Relaxed structures from a DFT study of these cases:
- MoCl5 adsorbed on a full inhibitor layer of butanethiol (bound by BuSH → C4H9S* + ½ H2; 5.7 per nm²) on bare Ru(0001)
- the reaction MoCl5 → MoCl4* + Cl* at a full inhibitor layer of butanethiol (bound by BuSH → C4H9S* + ½ H2; 5.7 per nm²) on bare Ru(0001)
- the reaction [C4H9S]* + MoCl5 → Cl* + [C4H9S]MoCl4 at a full inhibitor layer of butanethiol (bound by BuSH → C4H9S* + ½ H2; 5.7 per nm²) on bare Ru(0001)
- MoCl5 adsorbed on a full inhibitor layer of butanethiol (bound by BuSH → C4H9S* + ½ H2; 5.7 per nm²), less one molecule per cell, on bare Ru(0001)
- the reaction MoCl5 → MoCl5* (between the inhibitors) at a full inhibitor layer of butanethiol (bound by BuSH → C4H9S* + ½ H2; 5.7 per nm²), less one molecule per cell, on bare Ru(0001)
- the reaction [C4H9S]* + MoCl5 → Cl* + [C4H9S]MoCl4 at a full inhibitor layer of butanethiol (bound by BuSH → C4H9S* + ½ H2; 5.7 per nm²), less one molecule per cell, on bare Ru(0001)

They can include metastable forms and reference structures, such as a clean host or a free molecule. Learned potentials proposed many of the starting structures, and made any amorphous part.

A slab (C32Cl5H72MoRu100S8, net moment 0.5 μB), relaxed in r2SCAN+rVV10 with the first 50 atoms held:
218
Lattice="13.485 0 0 -6.7425 11.6784 0 0 0 30" pbc="T T F"
Ru 0 1.557 6
Ru 2.697 1.557 6
Ru 5.394 1.557 6
Ru 8.091 1.557 6
Ru 10.788 1.557 6
Ru -1.349 3.893 6
Ru 1.348 3.893 6
Ru 4.045 3.893 6
Ru 6.742 3.893 6
Ru 9.439 3.893 6
Ru -2.697 6.229 6
Ru 0 6.229 6
Ru 2.697 6.229 6
Ru 5.394 6.229 6
Ru 8.091 6.229 6
Ru -4.046 8.564 6
Ru -1.349 8.564 6
Ru 1.348 8.564 6
Ru 4.045 8.564 6
Ru 6.742 8.564 6
Ru -5.394 10.9 6
Ru -2.697 10.9 6
Ru 0 10.9 6
Ru 2.697 10.9 6
Ru 5.394 10.9 6
Ru 1.348 0.779 8.126
Ru 4.045 0.779 8.126
Ru 6.742 0.779 8.126
Ru 9.439 0.779 8.126
Ru 12.136 0.779 8.126
Ru 0 3.114 8.126
Ru 2.697 3.114 8.126
Ru 5.394 3.114 8.126
Ru 8.091 3.114 8.126
Ru 10.788 3.114 8.126
Ru -1.349 5.45 8.126
Ru 1.348 5.45 8.126
Ru 4.045 5.45 8.126
Ru 6.742 5.45 8.126
Ru 9.439 5.45 8.126
Ru -2.697 7.786 8.126
Ru 0 7.786 8.126
Ru 2.697 7.786 8.126
Ru 5.394 7.786 8.126
Ru 8.091 7.786 8.126
Ru -4.046 10.121 8.126
Ru -1.349 10.121 8.126
Ru 1.348 10.121 8.126
Ru 4.045 10.121 8.126
Ru 6.742 10.121 8.126
Ru 2.694 1.544 10.246
Ru 5.389 1.557 10.236
Ru 10.768 1.559 10.224
Ru -1.335 3.896 10.241
Ru 4.046 3.887 10.227
Ru 6.723 3.898 10.204
Ru 9.447 3.91 10.223
Ru -0.008 6.24 10.232
Ru 2.679 6.231 10.223
Ru 5.406 6.238 10.226
Ru 8.086 6.248 10.233
Ru -4.055 8.572 10.235
Ru 1.327 8.561 10.249
Ru 4.049 8.574 10.238
Ru -2.705 10.905 10.229
Ru 0.008 10.915 10.249
Ru 2.721 10.922 10.247
Ru 5.389 10.902 10.246
Ru 8.112 1.536 10.258
Ru -0.004 1.553 10.274
Ru 1.336 3.883 10.255
Ru -2.695 6.238 10.265
Ru -1.319 8.555 10.272
Ru 6.769 8.557 10.295
Ru -5.408 10.905 10.276
Ru 8.088 3.132 12.224
Ru 4.088 0.792 12.3
Ru 6.748 0.786 12.316
Ru 12.128 0.783 12.309
Ru -0.042 3.125 12.346
Ru 2.701 3.12 12.288
Ru 5.407 3.131 12.3
Ru 10.799 3.165 12.286
Ru 1.394 5.447 12.312
Ru 4.049 5.42 12.271
Ru 6.739 5.424 12.27
Ru 9.462 5.442 12.295
Ru -1.33 5.461 12.307
Ru -2.695 7.78 12.311
Ru 2.697 7.77 12.271
Ru 5.376 7.758 12.302
Ru -1.331 10.144 12.3
Ru 4.033 10.081 12.314
Ru -4.038 10.154 12.291
Ru 1.349 10.153 12.298
Ru 1.383 0.771 12.403
Ru 6.733 10.118 12.366
Ru 9.48 0.806 12.572
Ru -0.019 7.788 12.632
Ru 8.079 7.762 12.571
S 9.317 2.66 14.019
S 2.791 4.657 14.048
S 5.39 1.64 14.077
S 3.899 8.454 14.055
S -3.895 8.728 14.061
S 0.029 9.574 14.073
S 7.801 6.05 14.164
S -0.405 6.187 14.302
Mo 13.015 0.635 14.562
Cl 10.594 0.065 14.737
Cl 1.872 0.903 14.731
Cl -0.534 3.042 14.76
Cl 6.645 9.973 14.779
H -2.564 5.984 15.343
H 5.833 5.716 15.477
H -1.906 7.614 15.504
H 3.736 2.213 15.647
C -1.67 6.559 15.602
C 6.74 6.288 15.678
H 6.468 7.346 15.69
C 3.177 8.687 15.743
H 2.68 9.652 15.663
C 4.685 1.696 15.787
C 8.79 2.484 15.763
H 7.873 3.072 15.815
C 3.045 4.976 15.843
H 2.417 7.907 15.838
H 8.546 1.426 15.872
H 3.072 6.064 15.931
H 8.122 8.395 15.895
C -4.295 8.578 15.874
C -0.135 9.524 15.907
H 0.033 11.652 15.928
H 4.462 0.655 16.036
H 4.042 4.593 16.073
H -1.2 9.369 16.084
H -3.777 7.685 16.212
H 0.411 8.642 16.245
H -4.25 10.701 16.168
H 0.996 4.621 16.337
H 10.8 2.477 16.532
H 5.712 3.406 16.591
C 0.332 10.813 16.563
H 1.424 10.839 16.609
H 2.033 3.266 16.668
H 9.956 4.014 16.718
C 1.98 4.359 16.723
H 4.999 9.356 16.657
C -3.971 9.796 16.709
C 9.832 2.925 16.767
C 5.496 2.368 16.872
C 7.457 5.853 16.944
H 8.502 6.176 16.904
C 4.175 8.674 16.88
H -2.895 9.856 16.906
Cl 12.787 0.625 17.045
H 6.461 1.877 17.009
H 7.487 4.76 17.004
C -1.141 6.217 16.984
H 4.598 7.671 16.992
H -1.022 5.131 17.072
H -0.138 6.646 17.11
H 7.677 9.764 17.802
H -1.354 11.087 17.852
H 3.737 2.807 18.021
H -3.029 6.254 18.016
H -2.209 7.802 17.981
C -4.737 9.756 18.031
H 3.115 10.119 18.045
C -0.27 10.988 17.959
C -2.043 6.724 18.106
H 6.751 7.508 18.115
H 9.389 1.4 18.202
C 4.706 2.331 18.18
C 9.419 2.496 18.173
C 2.105 4.827 18.173
H 1.786 5.874 18.239
C 6.818 6.419 18.207
C 3.521 9.111 18.186
H 5.784 6.061 18.288
H 2.114 0.201 18.396
H 6.826 0.257 18.377
H 4.485 1.29 18.431
H 8.401 2.845 18.384
H 2.671 8.455 18.41
H 3.156 4.816 18.488
H -0.228 8.889 18.531
H -4.526 8.817 18.558
H 0.241 3.896 18.764
C 0.033 9.866 18.943
C -4.409 10.946 18.92
H 11.397 2.686 19.015
H 1.66 2.938 19.138
C 1.275 3.961 19.111
H 5.638 4.044 19.125
H 5.343 9.78 19.135
C 10.378 3.015 19.232
H 1.091 9.844 19.206
H -3.353 10.946 19.208
C 5.423 2.996 19.343
H 10.366 4.107 19.255
H 8.6 6.503 19.433
C 4.495 9.126 19.356
C 7.601 6.061 19.463
C -1.472 6.454 19.492
H 6.374 2.503 19.559
H 7.726 4.979 19.561
H -0.489 6.917 19.608
H 4.879 8.125 19.563
H -1.35 5.385 19.666
H -5.005 10.934 19.835
H -0.538 9.994 19.864
H 1.27 4.352 20.13
H 10.11 2.66 20.23
H 4.818 2.964 20.251
H -2.121 6.851 20.275
H 4.016 9.494 20.266
H 7.103 6.424 20.363

A slab (C32H72Ru100S8), relaxed in r2SCAN+rVV10 with the first 50 atoms held:
212
Lattice="13.485 0 0 -6.7425 11.6784 0 0 0 27.5" pbc="T T F"
Ru 0 1.557 6
Ru 2.697 1.557 6
Ru 5.394 1.557 6
Ru 8.091 1.557 6
Ru 10.788 1.557 6
Ru -1.349 3.893 6
Ru 1.348 3.893 6
Ru 4.045 3.893 6
Ru 6.742 3.893 6
Ru 9.439 3.893 6
Ru -2.697 6.229 6
Ru 0 6.229 6
Ru 2.697 6.229 6
Ru 5.394 6.229 6
Ru 8.091 6.229 6
Ru -4.046 8.564 6
Ru -1.349 8.564 6
Ru 1.348 8.564 6
Ru 4.045 8.564 6
Ru 6.742 8.564 6
Ru -5.394 10.9 6
Ru -2.697 10.9 6
Ru 0 10.9 6
Ru 2.697 10.9 6
Ru 5.394 10.9 6
Ru 1.348 0.779 8.126
Ru 4.045 0.779 8.126
Ru 6.742 0.779 8.126
Ru 9.439 0.779 8.126
Ru 12.136 0.779 8.126
Ru 0 3.114 8.126
Ru 2.697 3.114 8.126
Ru 5.394 3.114 8.126
Ru 8.091 3.114 8.126
Ru 10.788 3.114 8.126
Ru -1.349 5.45 8.126
Ru 1.348 5.45 8.126
Ru 4.045 5.45 8.126
Ru 6.742 5.45 8.126
Ru 9.439 5.45 8.126
Ru -2.697 7.786 8.126
Ru 0 7.786 8.126
Ru 2.697 7.786 8.126
Ru 5.394 7.786 8.126
Ru 8.091 7.786 8.126
Ru -4.046 10.121 8.126
Ru -1.349 10.121 8.126
Ru 1.348 10.121 8.126
Ru 4.045 10.121 8.126
Ru 6.742 10.121 8.126
Ru 5.387 1.557 10.236
Ru 10.789 1.561 10.229
Ru -1.355 3.883 10.229
Ru 4.041 3.897 10.243
Ru 6.73 3.903 10.244
Ru 9.453 3.893 10.241
Ru -2.691 6.238 10.247
Ru -0.002 6.233 10.231
Ru 5.395 6.236 10.234
Ru 8.085 6.23 10.235
Ru -4.049 8.573 10.236
Ru 4.052 8.56 10.238
Ru -5.393 10.911 10.249
Ru -2.707 10.909 10.244
Ru 0.004 10.897 10.237
Ru 2.706 10.911 10.243
Ru 5.399 10.901 10.245
Ru 0.009 1.552 10.267
Ru 2.688 1.56 10.262
Ru 8.104 1.551 10.255
Ru 1.356 3.898 10.263
Ru 2.689 6.237 10.278
Ru -1.336 8.551 10.283
Ru 1.343 8.551 10.267
Ru 6.739 8.56 10.251
Ru 12.183 0.75 12.349
Ru 1.343 0.78 12.311
Ru 4.014 0.759 12.331
Ru 6.769 0.78 12.303
Ru 9.435 0.759 12.327
Ru 0.021 3.087 12.283
Ru 5.395 3.098 12.305
Ru 8.072 3.135 12.29
Ru 10.817 3.128 12.313
Ru -1.372 5.422 12.278
Ru 1.354 5.442 12.314
Ru 4.049 5.431 12.314
Ru 6.781 5.447 12.301
Ru 9.433 5.45 12.304
Ru -2.726 7.778 12.322
Ru 2.721 7.779 12.337
Ru 5.414 7.781 12.34
Ru 8.072 7.799 12.311
Ru -1.344 10.127 12.3
Ru 1.356 10.144 12.308
Ru 4.056 10.083 12.291
Ru -4.065 10.152 12.337
Ru 6.75 10.165 12.278
Ru 2.655 3.142 12.364
Ru -0.023 7.778 12.59
S 5.426 1.514 14.004
S 10.824 1.587 14.005
S 8.164 4.668 14.117
S -0.274 6.035 14.147
S -4.176 8.629 14.059
S 4.161 8.611 14.12
S 0.008 9.545 14.057
S 3.533 4.298 14.278
H 5.448 10.332 15.15
H 2.397 6.211 15.27
H 6.935 6.356 15.311
H -0.459 2.862 15.46
H -2.143 5.335 15.454
H -1.993 7.093 15.469
C 4.606 9.741 15.525
C 2.614 5.197 15.61
C 7.236 5.34 15.578
C -1.439 6.158 15.603
H 7.72 9.446 15.632
H 3.752 10.415 15.627
H -0.324 1.132 15.656
H 6.334 4.725 15.655
C 5.526 1.66 15.834
C 11.156 1.865 15.8
H 7.544 2.401 15.827
H 1.669 4.672 15.757
C -4.771 9.013 15.772
C -0.204 9.556 15.879
H -3.784 10.903 15.949
H 7.423 0.675 16.038
C -0.842 2.016 16.048
H 5.022 2.603 16.069
H 10.589 2.763 16.065
H -0.884 8.732 16.103
H -0.728 10.494 16.082
H 4.93 0.838 16.239
H 10.738 1.008 16.335
C 6.958 1.624 16.332
H 8.619 8.053 16.29
H 1.75 10.27 16.404
H 1.593 8.522 16.461
H -2.817 9.529 16.456
C -3.825 9.95 16.493
H 5.748 8.315 16.647
H 4.387 5.77 16.672
H 8.987 5.899 16.685
C 1.072 9.459 16.69
C 8.084 5.294 16.833
C 4.943 9.039 16.821
C 3.469 5.201 16.866
C -0.717 6.058 16.928
H 8.429 4.269 17.009
H -0.195 5.096 16.98
H 0.062 6.824 16.999
H 3.784 4.176 17.104
H 1.47 3.02 17.177
H 4.081 8.466 17.183
H 1.444 1.284 17.439
C -0.511 2.204 17.525
H 6.218 10.639 17.459
C 7.022 1.795 17.848
C 0.994 2.227 17.76
H 2.375 6.788 17.806
H -0.969 3.131 17.89
H 6.945 6.806 17.852
C 5.379 10.062 17.867
H 9.117 2.353 18.013
H -2.465 5.428 18.01
C -4.211 10.172 17.952
H -5.204 10.627 18.008
H 4.571 10.787 18.017
H 8.822 0.623 18.12
H 12.522 1.393 18.107
H 6.646 2.789 18.117
C 2.744 5.791 18.069
C 7.313 5.793 18.051
C -1.669 6.173 18.116
H -2.166 7.152 18.089
H 3.606 0.358 18.228
H 6.419 5.175 18.185
C 0.73 9.557 18.178
H 6.339 1.078 18.32
H 1.855 5.191 18.289
C 8.427 1.602 18.404
H -0.001 8.778 18.427
H 0.221 10.512 18.351
H -4.294 9.2 18.454
H -2.206 10.599 18.656
C -3.203 11.047 18.687
H 1.244 2.383 18.812
H 2.665 10.227 18.895
H 2.431 8.487 19.007
H 4.5 6.51 19.119
H 6.596 8.735 19.073
C 1.929 9.45 19.108
H 9.006 6.454 19.233
C 5.774 9.443 19.199
C 8.145 5.788 19.325
C 3.631 5.873 19.304
H 8.443 1.666 19.494
H 8.526 4.785 19.539
H -0.499 4.991 19.502
C -0.961 5.98 19.451
H 4.002 4.883 19.582
H -0.166 6.718 19.588
H 4.935 8.903 19.645
H -3.476 11.185 19.735
H 6.099 10.204 19.912
H 7.559 6.114 20.186
H 3.093 6.28 20.163
H 1.627 9.559 20.152
H -1.653 6.068 20.29

A slab (C28ClH63Ru100S7), relaxed in r2SCAN+rVV10 with the first 50 atoms held:
199
Lattice="13.485 0 0 -6.7425 11.6784 0 0 0 30" pbc="T T F"
Ru 0 1.557 6
Ru 2.697 1.557 6
Ru 5.394 1.557 6
Ru 8.091 1.557 6
Ru 10.788 1.557 6
Ru -1.349 3.893 6
Ru 1.348 3.893 6
Ru 4.045 3.893 6
Ru 6.742 3.893 6
Ru 9.439 3.893 6
Ru -2.697 6.229 6
Ru 0 6.229 6
Ru 2.697 6.229 6
Ru 5.394 6.229 6
Ru 8.091 6.229 6
Ru -4.046 8.564 6
Ru -1.349 8.564 6
Ru 1.348 8.564 6
Ru 4.045 8.564 6
Ru 6.742 8.564 6
Ru -5.394 10.9 6
Ru -2.697 10.9 6
Ru 0 10.9 6
Ru 2.697 10.9 6
Ru 5.394 10.9 6
Ru 1.348 0.779 8.126
Ru 4.045 0.779 8.126
Ru 6.742 0.779 8.126
Ru 9.439 0.779 8.126
Ru 12.136 0.779 8.126
Ru 0 3.114 8.126
Ru 2.697 3.114 8.126
Ru 5.394 3.114 8.126
Ru 8.091 3.114 8.126
Ru 10.788 3.114 8.126
Ru -1.349 5.45 8.126
Ru 1.348 5.45 8.126
Ru 4.045 5.45 8.126
Ru 6.742 5.45 8.126
Ru 9.439 5.45 8.126
Ru -2.697 7.786 8.126
Ru 0 7.786 8.126
Ru 2.697 7.786 8.126
Ru 5.394 7.786 8.126
Ru 8.091 7.786 8.126
Ru -4.046 10.121 8.126
Ru -1.349 10.121 8.126
Ru 1.348 10.121 8.126
Ru 4.045 10.121 8.126
Ru 6.742 10.121 8.126
Ru 5.39 1.559 10.236
Ru -1.358 3.878 10.233
Ru 6.737 3.9 10.244
Ru 9.456 3.885 10.247
Ru -2.689 6.228 10.244
Ru -0.005 6.228 10.226
Ru 5.394 6.236 10.234
Ru 8.086 6.23 10.24
Ru -4.05 8.567 10.231
Ru 4.051 8.568 10.231
Ru -5.391 10.91 10.248
Ru -2.703 10.907 10.238
Ru 0.004 10.909 10.243
Ru 2.715 10.916 10.234
Ru 5.389 10.902 10.247
Ru 0.003 1.563 10.263
Ru 2.693 1.564 10.266
Ru 8.106 1.55 10.256
Ru 10.783 1.561 10.267
Ru 1.347 3.892 10.257
Ru 4.043 3.896 10.251
Ru 2.686 6.231 10.264
Ru -1.328 8.551 10.276
Ru 1.341 8.555 10.258
Ru 6.738 8.561 10.267
Ru 1.342 0.788 12.311
Ru 4.037 0.767 12.312
Ru 6.786 0.784 12.317
Ru 9.46 0.778 12.297
Ru 12.132 0.791 12.323
Ru -0.022 3.106 12.287
Ru 5.398 3.103 12.308
Ru 8.114 3.099 12.313
Ru 10.827 3.099 12.3
Ru -1.376 5.415 12.292
Ru 1.356 5.443 12.306
Ru 4.046 5.428 12.319
Ru 6.779 5.443 12.31
Ru 9.433 5.434 12.311
Ru -2.723 7.776 12.303
Ru 2.714 7.777 12.321
Ru 5.419 7.76 12.333
Ru 8.08 7.794 12.32
Ru -4.041 10.146 12.306
Ru -1.353 10.14 12.302
Ru 1.349 10.148 12.299
Ru 4.033 10.145 12.323
Ru 6.743 10.16 12.285
Ru 2.658 3.153 12.354
Ru -0.012 7.788 12.547
S 5.376 1.515 14.015
S -4.074 8.611 14.014
S 4.055 8.575 14.007
S 8.139 4.696 14.108
S -0.288 6.099 14.144
S 0.06 9.522 14.051
Cl 0.039 0.008 14.309
S 3.496 4.298 14.288
H 2.271 6.153 15.286
H 7.448 6.586 15.339
H -2.282 5.913 15.444
H -1.679 7.574 15.427
C 2.547 5.155 15.631
C 7.436 5.527 15.604
C -1.393 6.533 15.584
H 6.392 5.205 15.654
C 4.897 1.449 15.791
H 3.87 1.824 15.808
H 1.631 4.581 15.792
C -4.368 8.657 15.828
C 4.034 8.744 15.843
C 0.477 9.395 15.833
H 6.043 9.469 15.832
H 1.242 8.619 15.904
H 8.032 8.712 15.927
H 0.309 11.524 15.914
H 4.886 0.386 16.047
H 3.486 9.668 16.027
H 1.945 10.956 16.028
H -3.992 10.754 16.053
H -4.026 7.693 16.214
H 3.458 7.9 16.23
H 5.872 7.788 16.332
H -0.424 9.051 16.346
H 5.757 3.305 16.405
C 5.43 8.783 16.429
C 0.926 10.745 16.367
H -2.618 9.736 16.466
C -3.71 9.816 16.543
H 6.852 1.943 16.551
C 5.81 2.251 16.695
H 9.26 5.454 16.74
H 4.326 5.773 16.668
C 3.416 5.195 16.878
C 8.194 5.24 16.885
C -0.726 6.294 16.921
H 0.275 6.735 16.925
H 3.751 4.18 17.118
H 8.126 4.175 17.13
H -0.586 5.217 17.073
H 4.357 11.11 17.542
H 6.103 11.269 17.572
H 7.74 7.144 17.775
H 2.37 6.801 17.867
C 5.424 9.237 17.89
C 0.816 10.824 17.89
C 7.642 6.085 18.034
H -2.576 6.519 17.989
H -1.596 7.967 17.958
C -4.146 9.829 18.008
H -5.231 9.971 18.041
C 5.262 10.746 18.035
C 2.705 5.782 18.094
H 6.565 5.902 18.121
C -1.544 6.876 18.069
H 7.904 0.132 18.216
C 5.41 2.081 18.158
H -0.244 10.762 18.162
H 4.363 2.382 18.285
H 1.797 5.203 18.293
H 3.101 0.219 18.393
H 5.447 1.02 18.414
H 1.211 8.743 18.374
H 4.629 8.712 18.433
H 6.36 8.927 18.367
H 2.646 9.769 18.394
H -3.951 8.846 18.454
C 1.582 9.738 18.634
C -3.465 10.911 18.827
H 6.216 3.938 18.917
H -2.385 10.752 18.861
H 7.337 2.58 19.006
C 6.288 2.868 19.114
H 5.208 11.045 19.084
H 4.491 6.393 19.163
C 3.588 5.802 19.334
H 9.378 6.096 19.341
C 8.32 5.829 19.374
C -0.982 6.525 19.44
H 0.042 6.89 19.548
H 3.903 4.791 19.605
H -0.964 5.442 19.587
H 8.257 4.777 19.658
H 1.48 9.854 19.714
H -3.829 10.926 19.857
H 6.001 2.7 20.155
H 3.067 6.232 20.192
H 7.855 6.418 20.168
H -1.579 6.962 20.243
